Relaxed structures from a DFT study of an adatom of B on free-standing monolayer h-BN

They can include metastable forms and reference structures, such as a clean host or a free molecule. Learned potentials proposed many of the starting structures, and made any amorphous part.

A slab (B82N81, charge +2, net moment 1 μB), relaxed in r2SCAN+rVV10:
163
Lattice="22.4948 0 0 -11.2474 19.4811 0 0 0 16" pbc="T T F"
B -1.25 2.257 7.409
N -9.977 18.748 7.431
B -11.169 19.436 7.393
B 8.668 19.436 7.409
N -1.25 3.633 7.463
N 7.476 18.747 7.462
B 2.536 0 7.566
B 17.46 0 7.604
B -2.517 4.361 7.603
B 0.018 4.361 7.601
N -2.502 5.775 7.643
N 0.003 5.775 7.646
B -1.249 6.509 7.644
B -6.245 15.146 7.648
N -8.747 16.591 7.596
N -6.249 16.596 7.626
N 6.248 16.591 7.647
B -9.979 17.286 7.565
B -7.485 17.309 7.594
B 4.986 17.309 7.646
B 7.48 17.286 7.601
N -7.494 18.761 7.598
N 4.995 18.761 7.644
B 5.016 0.004 7.66
B 7.505 0.004 7.701
B 9.998 0.003 7.724
B 12.491 0.003 7.73
B 14.98 0.003 7.703
N -0.052 1.413 7.659
N 2.489 1.439 7.689
N 4.997 1.445 7.705
N 7.498 1.445 7.731
N 9.998 1.445 7.75
N 14.999 1.445 7.74
N 17.508 1.439 7.719
N 20.048 1.413 7.669
B 1.289 2.186 7.733
B 3.767 2.173 7.722
B 6.258 2.17 7.738
N 1.241 3.6 7.709
N 18.755 3.6 7.719
B 2.515 4.34 7.744
N 2.5 5.769 7.745
N 17.496 5.769 7.738
B 1.261 6.506 7.712
B 18.735 6.507 7.701
N -3.751 7.937 7.707
N -1.249 7.936 7.677
N 1.252 7.936 7.729
B -2.502 8.664 7.692
B 0.003 8.664 7.706
B 17.49 8.663 7.725
N -5.001 10.101 7.713
N -2.5 10.1 7.697
N 0.001 10.1 7.717
N 14.995 10.1 7.744
B -3.751 10.824 7.699
B -1.249 10.825 7.703
B 1.252 10.824 7.737
B 16.244 10.821 7.718
N -6.25 12.265 7.696
N -3.75 12.265 7.687
N -1.25 12.265 7.699
N 1.251 12.265 7.73
N 13.745 12.265 7.726
B -4.999 12.985 7.681
B -2.499 12.987 7.686
B 0 12.987 7.709
B 2.5 12.985 7.738
B 12.497 12.977 7.733
B 14.997 12.98 7.696
N -7.5 14.429 7.665
N -5 14.431 7.663
N -2.5 14.431 7.678
N 0.001 14.431 7.7
N 2.501 14.431 7.718
N 5.001 14.429 7.73
N 7.501 14.432 7.745
N 12.495 14.432 7.701
B 3.746 15.146 7.708
B 6.243 15.136 7.712
B 8.747 15.133 7.743
B 11.249 15.133 7.72
B 13.752 15.136 7.657
B -3.747 15.151 7.666
B -1.249 15.152 7.688
B 1.248 15.151 7.705
N -3.75 16.597 7.665
N -1.25 16.597 7.69
N 1.251 16.597 7.701
N 3.75 16.596 7.679
N 8.751 16.607 7.709
N 11.246 16.607 7.687
B -4.992 17.316 7.651
B -2.497 17.318 7.684
B -0.002 17.318 7.703
B 2.493 17.316 7.695
B 9.999 17.272 7.732
N -4.998 18.762 7.669
N -2.499 18.762 7.701
N 0 18.762 7.718
N 2.499 18.762 7.711
N 9.998 18.82 7.659
N 12.498 1.445 7.756
B 8.751 2.169 7.756
B 11.245 2.169 7.768
B 13.738 2.17 7.765
B 16.229 2.173 7.751
B 18.708 2.187 7.751
N 3.746 3.606 7.763
N 6.248 3.608 7.774
N 8.748 3.609 7.785
N 11.248 3.609 7.792
N 13.748 3.609 7.791
N 16.25 3.606 7.78
B 5.01 4.335 7.78
B 7.504 4.333 7.792
B 9.998 4.332 7.799
B 12.492 4.333 7.8
B 14.986 4.335 7.79
B 17.481 4.34 7.75
N 4.999 5.771 7.795
N 7.499 5.772 7.812
N 9.998 5.773 7.815
N 12.497 5.773 7.809
N 14.996 5.771 7.789
B 3.758 6.499 7.778
B 6.255 6.496 7.81
B 8.75 6.495 7.819
B 11.246 6.495 7.815
B 13.741 6.496 7.798
B 16.238 6.499 7.762
N 3.751 7.935 7.784
N 6.25 7.936 7.814
N 8.749 7.937 7.823
N 11.247 7.937 7.813
N 13.746 7.936 7.788
N 16.245 7.935 7.751
B 2.506 8.662 7.761
B 5.004 8.659 7.801
B 7.501 8.657 7.819
B 9.998 8.656 7.817
B 12.495 8.657 7.796
B 14.992 8.659 7.763
N 2.501 10.101 7.761
N 5.001 10.101 7.797
N 7.5 10.101 7.813
N 9.998 10.101 7.809
N 12.496 10.101 7.78
B 3.752 10.822 7.776
B 6.251 10.819 7.8
B 8.749 10.817 7.808
B 11.247 10.817 7.788
B 13.745 10.819 7.751
N 3.751 12.265 7.762
N 6.251 12.266 7.783
N 8.749 12.266 7.793
N 11.247 12.266 7.77
B 4.999 12.98 7.761
B 7.499 12.977 7.777
B 9.998 12.976 7.778
N 9.998 14.434 7.761
B 21.25 0.718 8.607

A slab (B82N81, charge +2, net moment 1 μB), relaxed in r2SCAN+rVV10:
163
Lattice="22.4948 0 0 -11.2474 19.4811 0 0 0 16" pbc="T T F"
B -1.247 2.257 7.391
N -1.248 3.634 7.427
N 7.479 18.748 7.438
B -11.167 19.435 7.426
B 8.673 19.435 7.398
B -2.516 4.363 7.549
N -9.975 18.748 7.49
B 2.536 0.001 7.63
B 14.981 0.005 7.649
B 17.461 0.001 7.559
N 20.049 1.415 7.646
B 0.018 4.363 7.57
N -2.502 5.777 7.581
N 0.004 5.777 7.598
B -3.76 6.509 7.634
B -1.249 6.511 7.586
N -1.249 7.938 7.616
B -2.502 8.667 7.641
B 0.003 8.667 7.644
N 3.75 16.598 7.632
N 6.248 16.593 7.611
B -9.978 17.287 7.632
B 4.986 17.311 7.601
B 7.48 17.287 7.581
N 4.995 18.763 7.594
B 5.015 0.006 7.733
B 9.998 0.005 7.737
B 12.491 0.006 7.699
N -0.053 1.415 7.672
N 2.488 1.442 7.733
N 9.998 1.448 7.748
N 12.498 1.448 7.712
N 14.999 1.447 7.676
N 17.508 1.441 7.664
B 11.245 2.171 7.734
B 13.738 2.172 7.702
B 16.229 2.175 7.684
B 18.707 2.19 7.703
N 1.24 3.603 7.703
N 11.247 3.611 7.739
N 13.747 3.611 7.714
N 16.249 3.609 7.702
N 18.755 3.603 7.659
B 2.515 4.343 7.732
B 12.492 4.335 7.727
B 14.986 4.338 7.708
B 17.48 4.343 7.677
N 2.5 5.772 7.706
N 12.497 5.775 7.729
N 14.996 5.774 7.706
N 17.496 5.772 7.663
B 1.261 6.509 7.66
B 3.758 6.501 7.728
B 11.245 6.497 7.741
B 13.741 6.499 7.719
B 16.237 6.501 7.688
N -3.751 7.939 7.65
N 1.252 7.939 7.663
N 3.751 7.938 7.715
N 6.25 7.938 7.746
N 11.247 7.939 7.745
N 13.746 7.938 7.724
N 16.245 7.938 7.693
B 2.506 8.665 7.688
B 5.004 8.661 7.728
B 12.494 8.659 7.741
B 14.992 8.661 7.716
B 17.49 8.665 7.681
N -5.001 10.103 7.698
N -2.5 10.102 7.664
N 0.001 10.102 7.658
N 2.502 10.103 7.685
N 5.001 10.103 7.719
N 7.5 10.103 7.748
N 14.995 10.102 7.731
B -6.251 10.823 7.723
B -3.751 10.826 7.69
B -1.25 10.827 7.666
B 1.252 10.826 7.672
B 3.752 10.824 7.699
B 6.251 10.821 7.732
B 13.745 10.821 7.75
N -6.25 12.267 7.737
N -3.75 12.267 7.708
N -1.25 12.268 7.681
N 1.251 12.268 7.675
N 3.751 12.267 7.691
N 6.251 12.268 7.724
B -4.999 12.987 7.727
B -2.499 12.99 7.7
B 0 12.99 7.679
B 2.5 12.987 7.678
B 4.998 12.982 7.699
B 7.498 12.979 7.738
B 14.997 12.982 7.75
N -7.499 14.431 7.743
N -5 14.433 7.732
N -2.5 14.433 7.712
N 0.001 14.433 7.685
N 2.501 14.433 7.668
N 5 14.431 7.677
N 7.501 14.434 7.718
B -8.742 15.138 7.733
B -6.245 15.149 7.73
B 3.746 15.149 7.657
B 6.243 15.138 7.673
B 8.746 15.135 7.74
B -3.747 15.153 7.726
B -1.249 15.155 7.703
B 1.248 15.153 7.675
N -8.747 16.593 7.68
N -6.249 16.598 7.713
N -3.75 16.599 7.734
N -1.249 16.599 7.714
N 1.251 16.599 7.676
N 8.75 16.609 7.71
N 11.245 16.609 7.736
B -7.485 17.311 7.681
B -4.992 17.318 7.731
B -2.497 17.32 7.733
B -0.002 17.32 7.702
B 2.493 17.319 7.656
N -7.494 18.763 7.678
N -4.998 18.764 7.745
N -2.499 18.764 7.746
N 0 18.764 7.713
N 2.499 18.764 7.667
N 9.998 18.821 7.672
B 7.505 0.006 7.756
N 4.996 1.447 7.759
N 7.498 1.448 7.769
B 1.287 2.19 7.752
B 3.766 2.175 7.76
B 6.257 2.172 7.772
B 8.751 2.171 7.763
N 3.746 3.609 7.772
N 6.248 3.611 7.78
N 8.748 3.612 7.766
B 5.009 4.338 7.773
B 7.504 4.336 7.772
B 9.998 4.335 7.752
N 4.999 5.774 7.758
N 7.499 5.775 7.765
N 9.998 5.775 7.75
B 6.255 6.499 7.758
B 8.75 6.497 7.757
N 8.749 7.939 7.754
B 7.501 8.659 7.75
B 9.998 8.658 7.754
N 9.998 10.103 7.762
N 12.496 10.103 7.753
B 8.749 10.819 7.759
B 11.247 10.819 7.765
N 8.749 12.268 7.763
N 11.246 12.268 7.776
N 13.745 12.267 7.76
B 9.998 12.977 7.775
B 12.497 12.979 7.768
N 9.997 14.436 7.777
N 12.494 14.434 7.758
B 11.249 15.135 7.763
B 9.997 17.274 7.756
B 21.237 0.735 8.609

A slab (B82N81, net moment 1 μB), relaxed in r2SCAN+rVV10:
163
Lattice="22.4948 0 0 -11.2474 19.4811 0 0 0 16" pbc="T T F"
B 7.503 0.001 7.016
B 10 0 6.977
B 12.498 0 6.972
B 14.996 0 6.998
N 7.499 1.443 7.02
N 9.998 1.443 6.981
N 12.497 1.443 6.975
N 14.996 1.443 7
B 8.75 2.165 6.998
B 11.249 2.165 6.977
B 13.747 2.165 6.985
B 16.246 2.165 7.028
N 6.249 3.607 7.042
N 8.748 3.608 6.998
N 11.247 3.608 6.979
N 13.746 3.608 6.984
N 16.245 3.608 7.017
B 7.499 4.329 7.013
B 9.999 4.329 6.987
B 12.498 4.329 6.98
B 14.997 4.329 6.994
B 17.496 4.329 7.028
N -2.501 5.774 7.021
N 0 5.773 7.04
N 2.499 5.77 7.042
N 4.999 5.771 7.026
N 7.498 5.772 7.003
N 9.998 5.772 6.986
N 12.497 5.772 6.979
N 14.996 5.772 6.984
N 17.495 5.773 7
B -3.75 6.494 6.998
B -1.25 6.494 7.014
B 1.249 6.493 7.025
B 3.748 6.492 7.021
B 6.248 6.493 7.007
B 8.748 6.494 6.993
B 11.248 6.493 6.983
B 13.747 6.493 6.98
B 16.246 6.493 6.985
N -3.749 7.937 6.976
N -1.25 7.937 6.983
N 1.25 7.936 6.992
N 3.749 7.935 6.996
N 6.249 7.936 6.995
N 8.748 7.937 6.992
N 11.247 7.937 6.987
N 13.747 7.937 6.98
N 16.246 7.937 6.975
B -4.999 8.657 6.972
B -2.499 8.658 6.972
B 0 8.657 6.978
B 2.499 8.657 6.986
B 4.999 8.658 6.991
B 7.498 8.658 6.994
B 9.998 8.658 6.994
B 12.497 8.657 6.988
B 14.997 8.657 6.978
N -4.998 10.101 6.967
N -2.499 10.101 6.959
N 0.001 10.101 6.961
N 2.5 10.101 6.97
N 4.999 10.101 6.983
N 7.499 10.101 6.996
N 9.998 10.101 7.006
N 12.497 10.101 7
N 14.997 10.101 6.983
B -6.248 10.82 6.978
B -3.748 10.822 6.962
B -1.249 10.822 6.957
B 1.25 10.822 6.961
B 3.75 10.822 6.974
B 6.249 10.823 6.992
B 8.748 10.823 7.01
B 11.248 10.822 7.016
B 13.747 10.821 7.001
N -6.247 12.264 6.989
N -3.749 12.265 6.964
N -1.249 12.265 6.952
N 1.25 12.265 6.955
N 3.75 12.266 6.971
N 6.25 12.266 6.998
N 8.749 12.267 7.029
N 11.248 12.265 7.046
N 13.747 12.265 7.022
B -7.496 12.982 7.018
B -4.998 12.985 6.982
B -2.498 12.986 6.959
B 0.001 12.987 6.952
B 2.5 12.987 6.962
B 5 12.988 6.987
B 7.499 12.989 7.023
N -7.495 14.426 7.045
N -4.998 14.429 6.997
N -2.499 14.43 6.964
N 0.001 14.43 6.952
N 2.5 14.43 6.962
N 5 14.43 6.993
N 7.5 14.432 7.044
B -6.246 15.148 7.036
B -3.747 15.151 6.986
B -1.248 15.151 6.959
B 1.251 15.152 6.957
B 3.75 15.152 6.979
B 6.249 15.153 7.026
N -3.748 16.594 6.997
N -1.249 16.595 6.963
N 1.25 16.595 6.96
N 3.749 16.595 6.983
N 6.248 16.595 7.041
B -4.994 17.316 7.036
B -2.497 17.316 6.982
B 0.001 17.316 6.962
B 2.5 17.317 6.972
B 4.999 17.317 7.014
N -4.994 18.759 7.044
N -2.497 18.759 6.988
N 0.001 18.759 6.967
N 2.499 18.759 6.977
N 4.997 18.759 7.021
B 5.012 0.002 7.099
B 17.493 0.001 7.067
N 5.001 1.443 7.105
N 17.494 1.444 7.072
B 6.252 2.166 7.055
B 18.745 2.165 7.118
N -1.253 3.613 7.113
N 1.249 3.607 7.135
N 3.749 3.606 7.104
N 18.744 3.609 7.072
B -2.502 4.331 7.067
B -0.003 4.33 7.097
B 2.497 4.328 7.094
B 4.999 4.329 7.057
B 9.998 12.987 7.06
B 12.497 12.984 7.058
N 9.999 14.431 7.107
N 12.498 14.429 7.108
B 13.751 15.139 7.101
B 8.747 15.154 7.096
N -6.246 16.593 7.067
N 8.748 16.596 7.137
B -7.489 17.311 7.136
B 7.496 17.319 7.099
N 7.491 18.759 7.114
B 19.986 -0.001 7.218
N 19.989 1.447 7.211
B -1.254 2.173 7.218
B 3.753 2.167 7.156
B 11.247 15.147 7.159
N -8.74 16.586 7.159
N -7.487 18.757 7.158
B 2.544 0.012 7.286
N 2.502 1.44 7.261
N -0.009 1.467 7.329
B 1.234 2.169 7.25
N 11.251 16.594 7.263
B 9.985 17.328 7.252
B 12.509 17.272 7.288
N 9.973 18.755 7.33
N -9.96 18.738 7.506
B 22.431 0.037 7.653
B -10.349 18.964 9.048

A slab (B82N81, net moment 1 μB), relaxed in r2SCAN+rVV10:
163
Lattice="22.4948 0 0 -11.2474 19.4811 0 0 0 16" pbc="T T F"
N 0 10.106 6.75
N -3.75 7.938 6.809
N -1.25 7.941 6.779
N 1.251 7.941 6.78
N 3.75 7.938 6.811
N 6.247 7.932 6.842
N 16.248 7.932 6.84
B -4.999 8.658 6.805
B -2.501 8.662 6.776
B 0 8.663 6.764
B 2.501 8.662 6.777
B 5 8.658 6.807
B 7.497 8.653 6.826
B 9.997 8.652 6.832
B 12.498 8.652 6.831
B 14.998 8.653 6.824
N -4.999 10.101 6.777
N -2.5 10.105 6.758
N 2.5 10.105 6.759
N 4.999 10.101 6.779
N 7.497 10.097 6.79
N 9.997 10.095 6.793
N 12.498 10.095 6.792
N 14.998 10.097 6.788
B -6.248 10.822 6.783
B -3.75 10.826 6.773
B -1.25 10.828 6.762
B 1.25 10.828 6.763
B 3.75 10.826 6.775
B 6.249 10.822 6.786
B 8.747 10.818 6.788
B 11.248 10.817 6.788
B 13.748 10.818 6.786
N -6.248 12.266 6.796
N -3.75 12.27 6.796
N -1.25 12.272 6.791
N 1.25 12.272 6.792
N 3.75 12.27 6.798
N 6.248 12.266 6.799
N 8.747 12.261 6.793
N 11.248 12.26 6.795
N 13.748 12.261 6.791
B -7.498 12.985 6.816
B -5 12.992 6.822
B -2.501 12.993 6.82
B 0 12.994 6.818
B 2.501 12.993 6.822
B 5.001 12.992 6.825
B 7.498 12.985 6.819
B 9.997 12.981 6.818
B 12.498 12.981 6.817
N -2.501 5.778 6.913
N 0 5.785 6.912
N 2.501 5.778 6.914
B -3.751 6.496 6.887
B -1.252 6.501 6.86
B 1.252 6.501 6.86
B 3.751 6.496 6.888
B 6.246 6.489 6.917
B 8.746 6.489 6.922
B 11.248 6.489 6.92
B 13.749 6.489 6.921
B 16.25 6.489 6.916
N 8.747 7.931 6.855
N 11.248 7.931 6.857
N 13.748 7.931 6.853
N -7.497 14.427 6.876
N -5.002 14.435 6.883
N -2.501 14.436 6.879
N 0 14.436 6.877
N 2.502 14.436 6.881
N 5.002 14.435 6.886
N 7.497 14.427 6.878
N 9.996 14.422 6.887
N 12.499 14.422 6.887
B 8.746 15.143 6.934
B 13.749 15.143 6.932
B -6.252 15.156 6.929
B -3.752 15.157 6.922
B -1.251 15.157 6.913
B 1.251 15.157 6.914
B 3.752 15.157 6.924
B 6.252 15.156 6.932
N 11.248 3.606 7.043
B 7.493 4.326 7.044
B 9.996 4.326 7.019
B 12.499 4.326 7.019
B 15.002 4.326 7.043
N 4.995 5.767 6.955
N 7.495 5.768 6.962
N 9.996 5.768 6.955
N 12.499 5.768 6.955
N 15 5.768 6.961
N 17.5 5.767 6.954
B 11.248 15.137 6.967
N -6.256 16.599 7.038
N -3.755 16.599 7.003
N -1.252 16.599 6.982
N 1.252 16.599 6.983
N 3.755 16.599 7.005
N 6.256 16.599 7.04
B -2.504 17.319 7.024
B 0 17.319 7.01
B 2.504 17.319 7.026
B 7.488 0 7.128
B 9.994 0 7.08
B 12.501 0 7.08
B 15.007 0 7.129
N 7.487 1.444 7.142
N 9.994 1.443 7.091
N 12.501 1.443 7.091
N 15.009 1.444 7.143
B 8.741 2.163 7.099
B 11.248 2.163 7.077
B 13.754 2.163 7.1
N 6.24 3.606 7.111
N 8.744 3.606 7.06
N 13.752 3.606 7.06
N 16.255 3.606 7.111
B -2.504 4.347 7.083
B 2.504 4.347 7.083
B 4.991 4.326 7.08
B 17.504 4.326 7.08
B 0 4.361 7.112
N -8.744 16.579 7.064
N 8.744 16.579 7.065
B -7.506 17.317 7.137
B -5.006 17.319 7.068
B 5.006 17.319 7.07
B 7.507 17.317 7.139
N -5.013 18.762 7.15
N -2.506 18.762 7.081
N 0 18.762 7.06
N 2.507 18.762 7.082
B 4.981 -0.001 7.246
B 17.514 -0.001 7.247
B 6.233 2.164 7.176
B 16.262 2.164 7.176
N -1.254 3.646 7.207
N 1.254 3.646 7.207
N 3.739 3.607 7.181
N 18.756 3.607 7.181
N 11.248 16.564 7.16
B 9.988 17.273 7.249
B 12.507 17.273 7.249
N 5.013 18.762 7.151
N 4.978 1.445 7.271
N 17.517 1.445 7.272
B 3.725 2.165 7.343
B 18.77 2.165 7.343
N -7.52 18.761 7.296
N 7.52 18.761 7.297
B -8.773 19.463 7.524
B 8.774 19.463 7.525
N 2.466 1.455 7.58
N 20.029 1.455 7.58
B -1.262 2.278 7.643
B 1.263 2.277 7.643
N -9.983 18.671 7.597
N 9.983 18.671 7.596
B 11.248 19.108 8.149
N 0 1.797 8.191
B 0 0.827 9.25

A slab (B82N81, charge +1), relaxed in r2SCAN+rVV10:
163
Lattice="22.4948 0 0 -11.2474 19.4811 0 0 0 16" pbc="T T F"
B 7.508 0.003 7.036
B 10.001 0.002 7.003
B 12.497 0.001 6.995
B 14.993 0.002 7.009
B 17.486 0.003 7.046
N 7.5 1.444 7.022
N 9.998 1.444 6.994
N 12.497 1.443 6.987
N 14.996 1.444 7
N 17.494 1.444 7.032
B 6.261 2.171 7.039
B 8.754 2.167 7.001
B 11.249 2.166 6.986
B 13.745 2.166 6.988
B 16.24 2.167 7.009
B 18.734 2.171 7.05
N 6.251 3.608 7.024
N 8.749 3.608 6.992
N 11.248 3.608 6.98
N 13.747 3.608 6.982
N 16.245 3.608 6.999
N 18.744 3.608 7.031
B 5.007 4.335 7.039
B 7.504 4.332 7.002
B 10.001 4.33 6.982
B 12.497 4.33 6.978
B 14.994 4.33 6.986
B 17.49 4.332 7.008
B 19.987 4.335 7.044
N -2.501 5.771 7.027
N 5 5.771 7.024
N 7.5 5.772 6.994
N 9.998 5.772 6.979
N 12.497 5.772 6.976
N 14.996 5.772 6.981
N 17.495 5.772 6.998
B -1.253 6.495 7.034
B 1.25 6.495 7.049
B 3.752 6.495 7.032
B 6.253 6.496 7.004
B 8.751 6.494 6.984
B 11.248 6.493 6.976
B 13.746 6.493 6.977
B 16.244 6.494 6.986
B 18.742 6.496 7.007
N -3.75 7.936 6.999
N -1.25 7.934 7.018
N 1.25 7.933 7.029
N 3.75 7.934 7.018
N 6.25 7.936 6.999
N 8.749 7.936 6.984
N 11.248 7.936 6.977
N 13.747 7.936 6.977
N 16.245 7.936 6.984
B -5 8.657 6.992
B -2.501 8.658 7.007
B -0.001 8.658 7.02
B 2.5 8.658 7.02
B 5.001 8.658 7.006
B 7.5 8.657 6.991
B 9.999 8.656 6.982
B 12.497 8.655 6.979
B 14.996 8.656 6.982
N -5 10.101 6.996
N -2.5 10.101 7.004
N 0 10.1 7.012
N 2.5 10.1 7.012
N 5 10.101 7.005
N 7.5 10.101 6.997
N 9.999 10.101 6.991
N 12.497 10.1 6.988
N 14.996 10.1 6.989
B -3.75 10.821 7.003
B -1.25 10.822 7.009
B 1.25 10.823 7.011
B 3.75 10.822 7.009
B 6.25 10.822 7.005
B 8.748 10.819 7.001
B 11.248 10.816 6.997
B 13.747 10.816 6.996
B 16.246 10.819 6.999
N -6.25 12.265 7.016
N -3.751 12.267 7.013
N -1.251 12.266 7.01
N 1.25 12.266 7.009
N 3.751 12.266 7.011
N 6.251 12.267 7.015
N 8.75 12.265 7.019
N 11.248 12.264 7.018
N 13.746 12.264 7.017
B -4.999 12.984 7.024
B -2.5 12.987 7.016
B 0 12.987 7.01
B 2.5 12.987 7.011
B 4.999 12.987 7.018
B 7.499 12.984 7.028
B 9.996 12.977 7.034
B 12.497 12.974 7.034
B 14.998 12.977 7.031
N -5.002 14.432 7.047
N -2.502 14.432 7.024
N -0.001 14.431 7.011
N 2.501 14.431 7.012
N 5.002 14.432 7.028
B -3.748 15.151 7.041
B -1.249 15.152 7.017
B 1.25 15.152 7.009
B 3.749 15.152 7.02
B 6.248 15.151 7.047
N -3.752 16.597 7.049
N -1.251 16.596 7.015
N 1.25 16.596 7.006
N 3.751 16.596 7.019
B -2.496 17.318 7.028
B 0.001 17.317 7.006
B 2.499 17.317 7.008
B 4.996 17.318 7.034
N -2.499 18.761 7.02
N 0 18.76 6.999
N 2.5 18.76 7.002
N 4.999 18.76 7.028
B 5.023 0.009 7.105
B 19.971 0.009 7.116
N 5.002 1.444 7.08
N 19.992 1.444 7.091
B 3.769 2.18 7.108
B 21.225 2.181 7.116
N -1.252 3.608 7.08
N 1.25 3.603 7.126
N 3.752 3.608 7.075
B -0.005 4.335 7.09
B 2.504 4.335 7.088
N 0 5.768 7.057
N 2.5 5.768 7.056
N -7.499 14.428 7.065
N 7.502 14.432 7.053
N 9.998 14.428 7.071
N 12.497 14.427 7.075
B -6.246 15.145 7.077
B 8.745 15.145 7.085
B 11.243 15.126 7.105
B 13.751 15.126 7.101
N -6.252 16.597 7.115
N 6.252 16.597 7.057
N 8.752 16.597 7.125
B -4.991 17.317 7.08
B 7.491 17.317 7.09
N -4.997 18.761 7.069
N 7.496 18.761 7.081
N -0.005 1.446 7.196
N 2.504 1.446 7.192
B 1.25 2.181 7.185
N -8.747 16.589 7.184
N 11.246 16.588 7.19
B -7.483 17.308 7.176
B 9.983 17.307 7.184
N -7.492 18.761 7.187
N 9.992 18.761 7.197
B 2.575 0.043 7.266
B 22.419 0.043 7.271
B 12.497 17.229 7.264
N -9.997 18.759 7.559
B -9.993 18.752 9.024

A slab (B82N81, charge +1), relaxed in HSE06:
163
Lattice="22.4557 0 0 -11.2278 19.4472 0 0 0 16" pbc="T T F"
B 7.497 0.004 0.019
B 9.985 0.002 0.017
B 12.475 0.002 0.02
B 14.966 0.002 0.021
B 17.454 0.004 0.024
N 4.995 1.443 0.034
N 7.489 1.442 0.012
N 9.982 1.442 0.011
N 12.475 1.441 0.014
N 14.969 1.441 0.014
N 17.462 1.442 0.015
N 19.956 1.443 0.036
B 6.251 2.169 0.017
B 8.74 2.165 0.009
B 11.23 2.163 0.01
B 13.721 2.163 0.012
B 16.211 2.165 0.012
B 18.699 2.169 0.019
N -1.251 3.604 0.038
N 3.746 3.604 0.036
N 6.241 3.603 0.013
N 8.735 3.602 0.007
N 11.229 3.602 0.008
N 13.722 3.602 0.009
N 16.216 3.602 0.01
N 18.71 3.603 0.016
B 5 4.33 0.022
B 7.492 4.326 0.01
B 9.984 4.323 0.007
B 12.475 4.323 0.008
B 14.967 4.323 0.009
B 17.458 4.326 0.013
B 19.951 4.329 0.025
N -2.497 5.763 0.027
N -0.001 5.761 0.044
N 2.496 5.761 0.042
N 4.992 5.763 0.024
N 7.487 5.763 0.012
N 9.981 5.762 0.008
N 12.475 5.762 0.007
N 14.969 5.762 0.01
N 17.464 5.763 0.015
B -1.251 6.486 0.036
B 1.248 6.486 0.045
B 3.746 6.486 0.034
B 6.242 6.485 0.02
B 8.736 6.483 0.011
B 11.229 6.482 0.008
B 13.722 6.482 0.009
B 16.215 6.483 0.013
B 18.709 6.485 0.022
N -3.744 7.923 0.026
N -1.248 7.922 0.039
N 1.248 7.921 0.045
N 3.743 7.922 0.037
N 6.239 7.923 0.024
N 8.734 7.922 0.014
N 11.228 7.922 0.008
N 13.723 7.922 0.009
N 16.217 7.922 0.015
B -4.992 8.642 0.022
B -2.497 8.644 0.034
B -0.001 8.644 0.045
B 2.496 8.644 0.044
B 4.992 8.644 0.033
B 7.487 8.642 0.021
B 9.981 8.64 0.011
B 12.475 8.639 0.008
B 14.97 8.64 0.012
N -4.991 10.083 0.024
N -2.496 10.083 0.038
N 0 10.083 0.049
N 2.495 10.083 0.049
N 4.991 10.083 0.038
N 7.486 10.083 0.024
N 9.98 10.081 0.013
N 12.475 10.081 0.008
N 14.97 10.081 0.013
B -3.743 10.802 0.033
B -1.248 10.804 0.045
B 3.743 10.804 0.046
B 6.238 10.802 0.034
B 8.732 10.798 0.02
B 11.228 10.795 0.01
B 13.723 10.795 0.01
B 16.218 10.798 0.019
N -6.238 12.242 0.022
N -3.744 12.244 0.036
N -1.248 12.245 0.047
N 3.743 12.245 0.049
N 6.239 12.244 0.038
N 8.733 12.242 0.024
N 11.228 12.24 0.013
N 13.723 12.24 0.013
B 12.475 12.949 0.018
B -4.989 12.96 0.032
B -2.494 12.964 0.042
B 4.989 12.964 0.045
B 7.484 12.96 0.034
B 9.978 12.952 0.022
B 14.973 12.952 0.021
N -7.485 14.401 0.034
N -4.992 14.405 0.039
N -2.497 14.406 0.042
N -0.001 14.406 0.047
N 2.496 14.406 0.049
N 4.992 14.406 0.046
N 7.487 14.405 0.042
N 9.98 14.401 0.036
N 12.475 14.4 0.035
B -6.234 15.117 0.048
B -3.74 15.124 0.041
B -1.246 15.125 0.042
B 1.247 15.126 0.045
B 3.741 15.125 0.045
B 6.235 15.124 0.045
N -3.744 16.567 0.038
N -1.248 16.567 0.034
N 1.247 16.567 0.037
N 3.743 16.567 0.039
N 6.239 16.567 0.043
B -4.981 17.287 0.047
B -2.491 17.287 0.03
B 0.001 17.287 0.031
B 2.494 17.287 0.034
B 4.986 17.287 0.036
N -4.986 18.729 0.033
N -2.493 18.728 0.021
N 0.001 18.728 0.022
N 2.494 18.728 0.025
N 4.988 18.728 0.026
N 7.481 18.728 0.037
B 5.016 0.01 0.054
B 19.935 0.009 0.056
N -0.005 1.444 0.122
N 2.5 1.445 0.123
B 1.247 2.178 0.117
B 3.764 2.178 0.055
B 21.187 2.178 0.056
N 1.248 3.599 0.073
B -0.005 4.329 0.052
B 2.5 4.329 0.051
B 1.247 10.804 0.051
N 1.247 12.245 0.054
B 0 12.965 0.05
B 2.495 12.965 0.052
B 8.729 15.117 0.05
B 11.223 15.098 0.055
B 13.727 15.098 0.055
N -8.732 16.559 0.123
N -6.24 16.567 0.069
N 8.735 16.567 0.072
N 11.227 16.56 0.123
B -7.47 17.277 0.115
B 7.476 17.287 0.051
B 9.965 17.278 0.116
N -7.479 18.729 0.122
N 9.974 18.729 0.122
B 2.57 0.043 0.201
B 22.381 0.043 0.201
B 12.475 17.199 0.201
N -9.981 18.727 0.506
B -9.974 18.723 1.97
